Relaxed structures from a DFT study of these cases:
- a Ge dangling bond (backed by three Ge) with added H near the interface of GeO2 on Ge(001) (model 2)
- a Ge dangling bond (backed by three Ge) near the interface of GeO2 on Ge(001) (model 2)

They can include metastable forms and reference structures, such as a clean host or a free molecule. Learned potentials proposed many of the starting structures, and made any amorphous part.

A periodic cell (Ge124H5O64, net moment 1 μB), relaxed in r2SCAN:
193
Lattice="11.3532 0 0 0 11.3532 0 -0.3471 0.6245 28.2975" pbc="T T T"
O 11.1 2.505 0.062
Ge 4.56 4.312 0.087
O 6.182 8.162 0.099
Ge 7.625 1.663 0.165
O 0.651 8.38 0.159
O 3.959 9.773 0.324
O 9.856 10.163 0.862
O 9.528 4.493 1.017
Ge 5.191 8.95 1.326
Ge 2.894 5.687 1.406
Ge 5.85 2.822 1.536
Ge 11.061 9.009 1.527
Ge 8.384 5.71 1.635
Ge 8.696 11.333 1.605
Ge 2.235 0.752 1.739
Ge 0.36 2.435 1.737
Ge 1.357 4.406 2.83
Ge 4.114 7.258 2.832
Ge 9.798 7.305 2.837
Ge 6.901 10.138 2.793
Ge 4.182 1.636 2.944
Ge 1.285 10.219 2.985
Ge 9.897 1.494 3.106
Ge 6.957 4.374 3.069
Ge 11.244 5.847 4.229
Ge 5.573 0.168 4.324
Ge 2.705 8.674 4.274
Ge 8.309 8.673 4.254
Ge 8.435 2.982 4.42
Ge 2.795 3.107 4.355
Ge 5.535 5.891 4.36
Ge 11.249 0.118 4.545
Ge 1.275 7.268 5.712
Ge 4.166 10.063 5.707
Ge 1.37 1.638 5.766
Ge 6.959 1.574 5.804
Ge 9.878 4.437 5.752
Ge 4.138 4.482 5.831
Ge 6.991 7.27 5.769
Ge 9.737 10.04 5.784
Ge 2.74 11.491 7.099
Ge 8.396 0.158 7.2
Ge -0.057 3.035 7.197
Ge 5.527 3.002 7.228
Ge 8.42 5.832 7.161
Ge 2.701 5.904 7.191
Ge 11.183 8.633 7.173
Ge 5.576 8.69 7.186
Ge 1.286 10.107 8.527
Ge 9.846 1.595 8.589
Ge 6.987 4.43 8.601
Ge 1.307 4.483 8.633
Ge 9.813 7.221 8.632
Ge 4.155 7.283 8.614
Ge 7.011 10.097 8.624
Ge 4.001 1.434 8.765
H 3.014 0.55 9.776
Ge 8.437 3.034 9.995
Ge 5.586 5.86 10.038
Ge 2.727 8.734 9.966
Ge 8.408 8.657 10.03
Ge -0.071 11.545 10.015
Ge 2.715 3.108 10.091
Ge -0.108 5.854 10.072
Ge 5.654 11.526 10.06
Ge 7.02 1.667 11.446
Ge 1.356 7.307 11.414
Ge 4.157 10.127 11.395
Ge 9.851 10.086 11.407
Ge 1.318 1.634 11.488
Ge 9.821 4.415 11.474
Ge 4.19 4.464 11.515
Ge 6.976 7.279 11.492
Ge -0.072 8.675 12.839
Ge 5.492 8.705 12.849
Ge 8.389 11.507 12.761
Ge 2.802 11.55 12.848
Ge -0.12 3.026 12.922
Ge 8.398 5.829 12.89
Ge 2.76 5.923 12.878
Ge 5.609 3.04 12.955
Ge 9.769 1.51 14.211
Ge 1.399 10.074 14.22
Ge 6.924 10.164 14.184
Ge 1.329 4.525 14.278
Ge 9.91 7.204 14.257
Ge 4.225 1.543 14.354
Ge 7.001 4.48 14.432
Ge 4.125 7.335 14.38
Ge 8.269 8.575 15.403
Ge -0.03 11.51 15.515
Ge 2.801 3.098 15.569
Ge 8.392 2.901 15.657
Ge -0.099 5.854 15.826
Ge 5.858 6.291 15.799
Ge 2.682 8.708 15.83
Ge 5.636 11.451 15.847
O 7.121 7.468 16.173
H 3.645 3.953 16.523
Ge 1.212 1.78 16.795
O 8.836 9.418 16.838
Ge 10.109 3.989 16.968
Ge 7.057 1.596 17.205
Ge 1.058 7.476 17.311
Ge 4.057 10.123 17.287
Ge 10.395 10.106 17.26
O 0.059 2.921 17.547
O 5.253 6.191 17.477
O 0.001 8.769 17.923
O 5.918 2.721 18.048
Ge 2.604 0.558 18.375
O 9.211 4.244 18.474
O 4.569 8.92 18.526
O 10.001 11.259 18.526
O 1.681 6.633 18.754
Ge 5.3 7.35 18.806
Ge 8.363 0.453 18.931
O 7.337 10.362 18.985
O 3.34 2.017 19.122
Ge 5 2.385 19.501
O 1.6 11.011 19.511
O 6.806 7.719 19.639
O 4.403 6.397 19.989
Ge 9.868 4.226 20.086
O 5.619 0.886 20.168
H 8.505 1.161 20.274
O 10.784 5.714 20.27
Ge 1.177 5.899 20.27
Ge 7.293 9.255 20.316
O 10.861 2.828 20.457
O 1.887 4.292 20.53
O 5.179 3.629 20.691
O 8.862 9.053 21.03
O 8.46 3.989 21.076
Ge 5.038 5.29 21.182
Ge 1.098 11.266 21.16
Ge 0.968 3.051 21.397
O 10.745 11.058 21.387
O 1.712 1.497 21.61
O 6.345 9.981 21.623
O 1.578 6.893 21.651
Ge 5.713 11.596 21.786
O 6.54 5.848 21.869
O 1.818 9.956 22.04
Ge 9.748 9.934 22.265
Ge 7.89 4.907 22.436
O 4.002 8.292 22.354
O 3.878 5.376 22.483
O 4.196 11.323 22.595
O 6.507 1.481 22.701
Ge 2.993 6.864 22.674
Ge 3.341 9.839 22.849
O 9.24 5.898 22.916
O 0.525 3.635 22.982
O 10.415 8.601 23.167
O 8.773 10.957 23.303
O 7.439 3.911 23.785
Ge 9.365 7.368 23.838
O 7.715 7.966 23.988
Ge 6.716 2.383 24.175
O 0.588 11.069 24.208
O 2.627 6.959 24.386
H 1.29 10.415 24.367
Ge 0.913 3.28 24.644
O 2.99 9.751 24.583
O 2.557 2.686 24.747
Ge 8.455 11.227 25
O 5.329 2.804 25.137
O 7.848 1.508 25.175
O 10.236 7.082 25.306
O -0.139 2.127 25.434
O 0.709 4.815 25.418
O 5.114 8.123 25.354
Ge 3.362 8.211 25.375
Ge 6.822 8.493 25.404
O 7.136 10.213 25.572
Ge 0.101 11.767 25.727
Ge 3.804 2.727 25.961
O 9.841 11.132 26.071
Ge 10.77 5.687 26.183
O 9.363 4.693 26.517
O 7.528 7.553 26.697
O 2.534 8.15 26.894
O 3.84 1.281 26.959
O 3.486 4.115 26.986
O 1.262 11.339 26.969
H 6.602 1.797 27.197
O 5.331 6.083 27.63
O 0.146 6.354 27.615
Ge 2.664 11.777 27.968
Ge 9.154 3.858 28.05
Ge 6.594 7.211 28.141
Ge 1.308 7.601 28.06

A periodic cell (Ge124H5O64, charge -1), relaxed in r2SCAN:
193
Lattice="11.3532 0 0 0 11.3532 0 -0.3471 0.6245 28.2975" pbc="T T T"
O 11.118 2.517 0.054
Ge 4.572 4.324 0.098
O 6.192 8.172 0.092
Ge 7.639 1.671 0.181
O 0.659 8.385 0.161
O 3.974 9.777 0.297
O 9.866 10.167 0.868
O 9.549 4.511 1.008
Ge 5.202 8.967 1.319
Ge 2.908 5.7 1.423
Ge 5.86 2.831 1.546
Ge 11.074 9.015 1.537
Ge 8.403 5.718 1.642
Ge 8.713 11.341 1.623
Ge 2.252 0.754 1.749
Ge 0.383 2.44 1.73
Ge 1.374 4.404 2.839
Ge 4.129 7.29 2.834
Ge 9.815 7.312 2.848
Ge 6.906 10.146 2.798
Ge 4.197 1.638 2.955
Ge 1.298 10.221 2.999
Ge 9.933 1.504 3.107
Ge 6.976 4.383 3.073
Ge 11.264 5.85 4.237
Ge 5.583 0.172 4.343
Ge 5.554 5.919 4.346
Ge 2.724 8.691 4.301
Ge 8.316 8.681 4.255
Ge 8.468 2.987 4.411
Ge 2.806 3.101 4.369
Ge 11.272 0.129 4.562
Ge 1.293 7.265 5.723
Ge 1.402 1.625 5.805
Ge 6.997 1.589 5.787
Ge 9.898 4.442 5.76
Ge 4.161 4.513 5.798
Ge 7.007 7.28 5.778
Ge 9.739 10.049 5.775
Ge 4.166 10.092 5.754
Ge 2.78 0.176 7.201
Ge -0.045 3.03 7.206
Ge 5.586 3.061 7.163
Ge 8.447 5.846 7.17
Ge 2.718 5.885 7.201
Ge 5.582 8.691 7.2
Ge 11.192 8.65 7.154
Ge 8.401 11.51 7.208
Ge 1.282 10.091 8.539
Ge 4.198 1.63 8.592
Ge 9.855 1.587 8.6
Ge 7.019 4.443 8.6
Ge 4.182 7.249 8.622
Ge 9.841 7.235 8.633
Ge 7.018 10.093 8.64
Ge 1.339 4.445 8.652
Ge 2.69 8.651 9.938
Ge 5.656 0.252 9.985
Ge 8.445 3.027 9.999
Ge 8.401 8.628 10.046
Ge -0.075 11.519 10.026
Ge 2.767 3.013 10.055
Ge -0.096 5.833 10.066
Ge 5.614 5.843 10.056
H 2.831 11.466 10.188
Ge 3.819 10.469 11.085
Ge 7.028 1.649 11.448
Ge 1.36 7.264 11.434
Ge 9.837 10.074 11.413
Ge 1.338 1.595 11.483
Ge 4.179 4.431 11.496
Ge 9.823 4.415 11.472
Ge 6.944 7.299 11.539
Ge 5.346 8.824 12.653
Ge -0.068 8.665 12.836
Ge 8.371 11.476 12.783
Ge -0.108 3.024 12.882
Ge 5.611 3.031 12.948
Ge 8.396 5.824 12.876
Ge 2.786 5.904 12.894
Ge 2.77 11.579 12.954
Ge 6.857 10.101 14.13
Ge 9.775 1.508 14.182
Ge 1.327 4.513 14.268
Ge 9.898 7.203 14.251
Ge 4.179 7.38 14.318
Ge 1.389 10.048 14.255
Ge 4.24 1.559 14.399
Ge 6.994 4.481 14.422
Ge 8.239 8.569 15.385
Ge -0.047 11.504 15.515
Ge 8.392 2.895 15.634
Ge 2.796 3.11 15.593
Ge -0.104 5.846 15.81
Ge 5.844 6.304 15.784
Ge 2.701 8.67 15.822
Ge 5.651 11.421 15.837
O 7.139 7.437 16.194
H 3.594 3.983 16.57
Ge 1.199 1.773 16.79
O 8.812 9.428 16.816
Ge 10.102 3.984 16.952
Ge 7.066 1.578 17.18
Ge 10.377 10.095 17.247
Ge 1.057 7.464 17.293
Ge 4.053 10.114 17.274
O 5.237 6.204 17.473
O 0.041 2.91 17.55
O -0.013 8.753 17.898
O 5.929 2.705 18.039
Ge 2.6 0.548 18.359
O 9.208 4.247 18.467
O 4.571 8.934 18.541
O 9.995 11.217 18.548
O 1.676 6.636 18.756
Ge 5.293 7.357 18.8
Ge 8.362 0.445 18.918
O 7.323 10.361 18.989
O 3.341 2.005 19.117
Ge 5.001 2.377 19.483
O 1.609 11.001 19.513
O 6.795 7.715 19.653
O 4.398 6.403 19.992
Ge 9.867 4.221 20.074
O 5.62 0.887 20.172
H 8.498 1.154 20.263
O 10.782 5.706 20.28
Ge 1.175 5.898 20.264
Ge 7.285 9.255 20.317
O 10.858 2.823 20.456
O 1.887 4.29 20.527
O 5.178 3.628 20.673
O 8.854 9.052 21.036
O 8.464 3.986 21.074
Ge 5.037 5.286 21.169
Ge 1.099 11.264 21.154
Ge 0.967 3.05 21.391
O 10.745 11.063 21.394
O 1.709 1.495 21.612
O 6.347 9.984 21.634
O 1.577 6.884 21.654
Ge 5.709 11.597 21.785
O 6.537 5.839 21.868
O 1.81 9.955 22.045
O 4.001 8.291 22.349
Ge 9.744 9.937 22.262
Ge 7.892 4.905 22.43
O 3.882 5.371 22.479
O 4.19 11.321 22.592
O 6.498 1.48 22.71
Ge 2.997 6.858 22.669
Ge 3.337 9.835 22.845
O 9.237 5.901 22.916
O 0.527 3.634 22.979
O 10.412 8.605 23.168
O 8.775 10.961 23.306
O 7.449 3.91 23.783
Ge 9.364 7.371 23.837
O 7.715 7.97 23.991
Ge 6.716 2.387 24.178
O 0.596 11.076 24.215
O 2.636 6.955 24.382
H 1.302 10.424 24.375
Ge 0.916 3.287 24.641
O 2.991 9.747 24.58
O 2.562 2.701 24.75
Ge 8.458 11.232 25.002
O 5.331 2.821 25.137
O 7.847 1.512 25.178
O 10.238 7.086 25.305
O 5.117 8.128 25.35
O -0.137 2.134 25.431
O 0.71 4.824 25.409
Ge 3.365 8.209 25.374
Ge 6.825 8.496 25.409
O 7.14 10.216 25.575
Ge 0.106 11.775 25.732
Ge 3.808 2.744 25.967
O 9.845 11.141 26.072
Ge 10.775 5.694 26.185
O 9.371 4.695 26.515
O 7.535 7.556 26.699
O 2.536 8.148 26.89
O 3.842 1.294 26.957
O 3.495 4.133 26.99
O 1.267 11.353 26.973
H 6.622 1.809 27.208
O 5.345 6.091 27.636
O 0.156 6.359 27.612
Ge 2.673 11.787 27.974
Ge 9.166 3.865 28.055
Ge 1.317 7.604 28.07
Ge 6.608 7.22 28.152

A periodic cell (Ge124H5O64, charge -1), relaxed in r2SCAN:
193
Lattice="11.3532 0 0 0 11.3532 0 -0.3471 0.6245 28.2975" pbc="T T T"
O 11.107 2.516 0.034
Ge 4.563 4.316 0.077
O 6.184 8.168 0.077
O 0.651 8.384 0.145
Ge 7.628 1.664 0.155
O 3.968 9.775 0.276
O 9.852 10.161 0.85
O 9.538 4.504 0.991
Ge 5.19 8.961 1.302
Ge 2.897 5.691 1.407
Ge 5.85 2.82 1.524
Ge 11.062 9.011 1.518
Ge 8.391 5.71 1.627
Ge 8.698 11.336 1.6
Ge 2.237 0.751 1.726
Ge 0.367 2.437 1.712
Ge 1.363 4.398 2.825
Ge 4.117 7.281 2.817
Ge 9.803 7.307 2.829
Ge 6.895 10.14 2.781
Ge 4.184 1.629 2.931
Ge 1.286 10.219 2.977
Ge 9.912 1.501 3.087
Ge 6.962 4.372 3.052
Ge 11.248 5.845 4.22
Ge 8.308 8.678 4.236
Ge 5.566 0.165 4.322
Ge 2.799 3.091 4.349
Ge 5.538 5.902 4.324
Ge 2.708 8.684 4.279
Ge 8.446 2.98 4.399
Ge 11.254 0.124 4.534
Ge 9.879 4.438 5.743
Ge 1.281 7.259 5.705
Ge 6.991 7.271 5.746
Ge 4.151 10.082 5.733
Ge 1.377 1.625 5.776
Ge 6.976 1.576 5.776
Ge 4.153 4.493 5.787
Ge 9.729 10.05 5.76
Ge 8.424 5.845 7.146
Ge 11.174 8.642 7.138
Ge 2.748 0.169 7.165
Ge -0.062 3.024 7.184
Ge 5.569 3.037 7.171
Ge 2.701 5.864 7.172
Ge 5.567 8.676 7.169
Ge 8.382 11.502 7.194
Ge 1.251 10.102 8.511
Ge 4.143 1.608 8.584
Ge 9.836 1.591 8.577
Ge 1.32 4.438 8.633
Ge 7.009 4.44 8.59
Ge 4.147 7.246 8.578
Ge 9.817 7.234 8.617
Ge 6.971 10.097 8.613
Ge 2.642 8.644 9.877
Ge 5.597 0.242 9.972
Ge 2.737 3.009 10.049
Ge 8.457 3.046 9.996
Ge 5.566 5.832 10.023
Ge 8.385 8.651 10.02
Ge -0.106 11.52 10.006
Ge -0.102 5.843 10.05
H 3.519 9.611 10.704
Ge 7.008 1.662 11.399
Ge 1.333 7.281 11.412
Ge 9.828 10.069 11.415
Ge 1.294 1.599 11.471
Ge 4.166 4.416 11.493
Ge 9.845 4.419 11.456
Ge 6.974 7.242 11.474
Ge 4.864 10.844 12.142
Ge -0.092 8.649 12.836
Ge 8.361 11.496 12.756
Ge -0.109 3.028 12.896
Ge 5.589 3.011 12.948
Ge 8.392 5.792 12.852
Ge 2.751 5.899 12.855
Ge 5.573 8.67 12.898
Ge 2.729 11.595 12.928
Ge 9.766 1.502 14.177
Ge 9.877 7.171 14.24
Ge 1.362 10.046 14.238
Ge 1.318 4.533 14.284
Ge 6.997 10.146 14.279
Ge 4.167 1.609 14.421
Ge 6.981 4.471 14.4
Ge 4.133 7.304 14.352
Ge 8.313 8.528 15.504
Ge -0.096 11.465 15.527
Ge 8.387 2.906 15.622
Ge 2.772 3.173 15.652
Ge -0.115 5.865 15.818
Ge 5.836 6.261 15.798
Ge 2.704 8.682 15.802
Ge 5.616 11.467 15.842
O 7.074 7.458 16.188
H 3.459 4.064 16.695
Ge 1.163 1.769 16.77
Ge 10.09 3.993 16.951
O 9.014 9.043 17.04
Ge 7.052 1.609 17.177
Ge 1.104 7.471 17.304
Ge 10.428 10.04 17.323
Ge 4.049 10.118 17.271
O -0.014 2.873 17.55
O 5.23 6.168 17.485
O 0.227 8.862 17.986
O 5.948 2.746 18.059
Ge 2.584 0.557 18.342
O 9.207 4.263 18.47
O 4.559 8.917 18.522
O 9.986 11.205 18.567
O 1.713 6.576 18.73
Ge 5.291 7.346 18.791
Ge 8.354 0.453 18.9
O 7.306 10.369 18.928
O 3.336 2.027 19.068
Ge 4.988 2.388 19.474
O 1.618 11.035 19.529
O 6.8 7.716 19.623
O 4.402 6.408 20
O 5.582 0.881 20.15
Ge 9.889 4.214 20.068
H 8.471 1.14 20.259
O 10.811 5.696 20.276
Ge 1.205 5.886 20.257
Ge 7.288 9.265 20.262
O 10.89 2.819 20.436
O 1.918 4.285 20.548
O 5.157 3.619 20.685
O 8.867 9.089 20.971
O 8.497 3.96 21.081
Ge 5.044 5.283 21.169
Ge 1.116 11.277 21.171
Ge 0.981 3.05 21.398
O 10.762 11.078 21.407
O 1.73 1.503 21.641
O 1.605 6.894 21.632
O 6.355 9.988 21.586
O 6.562 5.829 21.832
Ge 5.717 11.598 21.763
O 1.837 9.962 22.045
Ge 9.741 9.94 22.233
Ge 7.904 4.893 22.418
O 4.021 8.299 22.361
O 3.908 5.384 22.494
O 4.228 11.321 22.624
O 6.523 1.489 22.666
Ge 3.013 6.867 22.663
O 9.243 5.893 22.909
Ge 3.356 9.843 22.857
O 0.508 3.64 22.975
O 10.399 8.597 23.128
O 8.76 10.945 23.285
O 7.438 3.911 23.774
Ge 9.361 7.368 23.82
O 7.709 7.96 23.977
Ge 6.713 2.379 24.149
O 0.595 11.063 24.206
O 2.626 6.963 24.372
H 1.305 10.418 24.373
Ge 0.903 3.285 24.634
O 2.996 9.751 24.59
O 2.546 2.693 24.736
Ge 8.449 11.222 24.981
O 5.317 2.796 25.098
O 7.84 1.502 25.153
O 10.242 7.091 25.285
O 5.114 8.113 25.344
O -0.151 2.126 25.415
O 0.705 4.818 25.413
Ge 3.362 8.205 25.372
Ge 6.821 8.487 25.396
O 7.132 10.208 25.558
Ge 0.096 11.768 25.716
Ge 3.802 2.735 25.942
O 9.836 11.131 26.052
Ge 10.764 5.696 26.171
O 9.358 4.699 26.497
O 7.533 7.552 26.688
O 3.834 1.29 26.939
O 2.535 8.135 26.889
O 3.499 4.13 26.961
O 1.255 11.35 26.96
H 6.612 1.807 27.179
O 5.338 6.087 27.624
O 0.137 6.362 27.603
Ge 9.155 3.862 28.034
Ge 2.664 11.784 27.955
Ge 6.601 7.217 28.138
Ge 1.306 7.599 28.06

A periodic cell (Ge124H5O64, charge -1), relaxed in r2SCAN:
193
Lattice="11.3532 0 0 0 11.3532 0 -0.3471 0.6245 28.2975" pbc="T T T"
O 11.114 2.517 0.036
Ge 4.574 4.322 0.085
O 6.179 8.165 0.08
Ge 7.637 1.669 0.166
O 0.667 8.399 0.152
O 3.958 9.759 0.281
O 9.863 10.171 0.857
O 9.547 4.509 0.988
Ge 5.191 8.961 1.309
Ge 2.909 5.698 1.414
Ge 5.857 2.823 1.532
Ge 11.068 9.015 1.526
Ge 8.404 5.713 1.632
Ge 8.708 11.343 1.611
Ge 2.233 0.741 1.734
Ge 0.376 2.445 1.715
Ge 1.371 4.41 2.827
Ge 4.128 7.279 2.835
Ge 9.814 7.311 2.83
Ge 6.891 10.149 2.774
Ge 4.19 1.615 2.923
Ge 1.283 10.218 3
Ge 9.926 1.508 3.098
Ge 6.975 4.378 3.058
Ge 11.271 5.866 4.23
Ge 8.296 8.678 4.212
Ge 5.574 0.168 4.333
Ge 2.804 3.079 4.325
Ge 5.546 5.891 4.343
Ge 2.711 8.682 4.295
Ge 8.463 2.993 4.408
Ge 11.246 0.124 4.559
Ge 9.896 4.456 5.748
Ge 1.295 7.268 5.744
Ge 7.004 7.281 5.746
Ge 4.157 10.088 5.745
Ge 1.386 1.639 5.777
Ge 6.992 1.586 5.784
Ge 4.146 4.459 5.777
Ge 9.693 10.037 5.752
Ge 2.766 0.197 7.172
Ge 8.393 0.163 7.198
Ge -0.046 3.045 7.196
Ge 5.583 3.041 7.168
Ge 2.744 5.867 7.185
Ge 8.441 5.863 7.156
Ge 5.591 8.691 7.175
Ge 11.183 8.688 7.15
Ge 1.258 10.187 8.538
Ge 4.168 1.62 8.605
Ge 9.846 1.61 8.591
Ge 1.323 4.47 8.648
Ge 7.018 4.451 8.592
Ge 9.844 7.242 8.626
Ge 4.213 7.256 8.598
Ge 6.982 10.124 8.629
Ge 2.013 8.008 9.238
Ge -0.084 0.227 10.037
Ge 5.59 0.232 10.021
Ge 2.752 3.034 10.046
Ge 8.407 3.01 9.986
Ge 5.616 5.854 10.039
Ge 8.404 8.671 10.013
Ge 11.213 5.814 10.102
H 3.24 9.406 10.679
Ge 6.986 1.659 11.431
Ge 1.314 7.284 11.438
Ge 9.843 10.095 11.406
Ge 1.339 1.631 11.501
Ge 4.18 4.449 11.486
Ge 9.779 4.381 11.464
Ge 6.989 7.292 11.491
Ge 4.22 10.246 11.511
Ge -0.081 8.689 12.849
Ge 8.38 11.518 12.752
Ge -0.11 3.039 12.911
Ge 8.397 5.83 12.886
Ge 2.764 5.923 12.862
Ge 5.54 8.739 12.87
Ge 2.809 11.605 12.928
Ge 5.602 3.057 12.952
Ge 9.774 1.519 14.193
Ge 1.395 10.084 14.233
Ge 6.962 10.185 14.227
Ge 1.334 4.541 14.279
Ge 9.898 7.209 14.259
Ge 4.228 1.6 14.404
Ge 6.994 4.496 14.429
Ge 4.131 7.35 14.35
Ge 8.273 8.565 15.443
Ge -0.053 11.508 15.523
Ge 8.399 2.919 15.643
Ge 2.786 3.131 15.611
Ge -0.1 5.87 15.824
Ge 5.841 6.303 15.791
Ge 2.694 8.708 15.82
Ge 5.636 11.47 15.861
O 7.076 7.5 16.199
H 3.579 3.998 16.596
Ge 1.19 1.786 16.796
O 8.887 9.306 16.915
Ge 10.106 4.006 16.966
Ge 7.069 1.615 17.197
Ge 1.079 7.481 17.308
Ge 4.057 10.128 17.285
Ge 10.412 10.093 17.28
O 5.22 6.199 17.469
O 0.037 2.923 17.561
O 0.081 8.806 17.951
O 5.943 2.743 18.06
Ge 2.598 0.563 18.362
O 9.208 4.262 18.477
O 4.564 8.932 18.538
O 10.003 11.245 18.547
O 1.699 6.621 18.749
Ge 5.294 7.357 18.795
Ge 8.368 0.462 18.922
O 7.324 10.38 18.97
O 3.344 2.027 19.101
Ge 5 2.392 19.491
O 1.615 11.024 19.523
O 6.805 7.723 19.625
O 4.407 6.404 19.99
Ge 9.876 4.229 20.083
O 5.608 0.89 20.161
H 8.5 1.159 20.273
O 10.796 5.713 20.276
Ge 1.19 5.9 20.264
Ge 7.292 9.264 20.292
O 10.869 2.832 20.458
O 1.899 4.293 20.534
O 5.173 3.63 20.693
O 8.865 9.068 21.005
O 8.473 3.986 21.081
Ge 5.045 5.293 21.176
Ge 1.107 11.275 21.167
Ge 0.974 3.058 21.4
O 10.752 11.068 21.391
O 1.716 1.505 21.625
O 1.59 6.896 21.646
O 6.349 9.984 21.608
Ge 5.716 11.598 21.775
O 6.551 5.85 21.855
O 1.824 9.961 22.044
Ge 9.747 9.937 22.25
O 4.011 8.299 22.348
Ge 7.895 4.909 22.433
O 3.893 5.384 22.485
O 4.205 11.327 22.595
O 6.519 1.482 22.687
Ge 3.004 6.87 22.669
Ge 3.348 9.842 22.85
O 9.242 5.898 22.92
O 0.53 3.652 22.982
O 10.414 8.599 23.145
O 8.769 10.953 23.291
O 7.429 3.917 23.781
Ge 9.37 7.372 23.836
O 7.721 7.971 23.987
Ge 6.714 2.383 24.164
O 0.581 11.069 24.193
O 2.63 6.967 24.378
H 1.284 10.416 24.354
Ge 0.913 3.289 24.645
O 2.997 9.754 24.582
O 2.551 2.687 24.751
Ge 8.453 11.229 24.989
O 5.317 2.791 25.112
O 7.853 1.513 25.158
O 10.256 7.093 25.296
O 5.119 8.12 25.332
O -0.151 2.128 25.41
O 0.718 4.821 25.422
Ge 3.368 8.213 25.375
Ge 6.825 8.495 25.404
O 7.13 10.219 25.559
Ge 0.099 11.771 25.713
Ge 3.804 2.73 25.962
O 9.84 11.132 26.056
Ge 10.778 5.699 26.186
O 9.371 4.702 26.499
O 7.537 7.562 26.695
O 2.54 8.145 26.888
O 1.268 11.343 26.94
O 3.837 1.286 26.957
O 3.504 4.13 26.973
H 6.62 1.802 27.194
O 5.351 6.085 27.621
O 0.151 6.37 27.614
Ge 9.162 3.864 28.036
Ge 2.659 11.772 27.963
Ge 6.606 7.218 28.147
Ge 1.319 7.611 28.07
